Relaxed structures from a DFT study of a stack of α-In2Se3-type In2S3 (fourfold side down), α-In2Se3-type In2S3 (fourfold side up) and α-In2Se3-type In2S3 (fourfold side up) (bottom to top) in AbBcA BaCcB CbAaC stacking; sites lettered from the bottom, anions in capitals

They can include metastable forms, forms that only their symmetry keeps from distorting, and reference structures, such as a clean host or a free molecule. Many lattices were held, and may come from another functional.

A free-standing sheet (6 In and 9 S atoms), relaxed in r2SCAN+rVV10:
15
Lattice="3.3495 -1.9338 0 3.3495 1.9338 0 0 0 40" pbc="T T F"
S 0 0 7.472
In 2.233 0 8.618
S 2.233 0 11.002
In 4.466 0 12.632
S 0 0 13.831
S 2.233 0 16.806
In 0 0 18.008
S 4.466 0 19.633
In 4.466 0 22.019
S 2.233 0 23.157
S 4.466 0 26.185
In 2.233 0 27.387
S 0 0 29.013
In 0 0 31.399
S 4.466 0 32.544

A free-standing sheet (6 In and 9 S atoms), relaxed in rev-vdW-DF2:
15
Lattice="3.3693 -1.9453 0 3.3693 1.9453 0 0 0 40" pbc="T T F"
S 0 0 7.473
In 2.246 0 8.638
S 2.246 0 11.044
In 4.492 0 12.669
S 0 0 13.89
S 2.246 0 16.761
In 0 0 17.987
S 4.492 0 19.604
In 4.492 0 22.015
S 2.246 0 23.171
S 4.492 0 26.14
In 2.246 0 27.366
S 0 0 28.985
In 0 0 31.394
S 4.492 0 32.556

A free-standing sheet (6 In and 9 S atoms), relaxed in optB86b-vdW:
15
Lattice="3.3621 -1.9411 0 3.3621 1.9411 0 0 0 40" pbc="T T F"
S 0 0 7.464
In 2.241 0 8.633
S 2.241 0 11.037
In 4.483 0 12.662
S 0 0 13.885
S 2.241 0 16.76
In 0 0 17.988
S 4.483 0 19.606
In 4.483 0 22.014
S 2.241 0 23.174
S 4.483 0 26.145
In 2.241 0 27.373
S 0 0 28.991
In 0 0 31.399
S 4.483 0 32.564

A free-standing sheet (6 In and 9 S atoms), relaxed in LDA:
15
Lattice="3.3121 -1.9122 0 3.3121 1.9122 0 0 0 40" pbc="T T F"
S 0 0 7.741
In 2.208 0 8.89
S 2.208 0 11.263
In 4.416 0 12.854
S 0 0 14.062
S 2.208 0 16.804
In 0 0 18.018
S 4.416 0 19.601
In 4.416 0 21.979
S 2.208 0 23.122
S 4.416 0 25.972
In 2.208 0 27.185
S 0 0 28.768
In 0 0 31.145
S 4.416 0 32.291
